Relaxed crystal structures

EuPd2P2 (I4/mmm), relaxed in r2SCAN:
{"group": "I4/mmm", "cell": {"a": 4.175, "c": 9.816}, "sites": [["Eu", "2a", 0, 0, 0], ["Pd", "4d", 0, 0.5, 0.25], ["P", "4e", 0, 0, 0.3876]]}

EuFe2As2 (I4/mmm), relaxed in r2SCAN:
{"group": "I4/mmm", "cell": {"a": 3.932, "c": 12.348}, "sites": [["Eu", "2a", 0, 0, 0], ["Fe", "4d", 0, 0.5, 0.25], ["As", "4e", 0, 0, 0.3648]]}
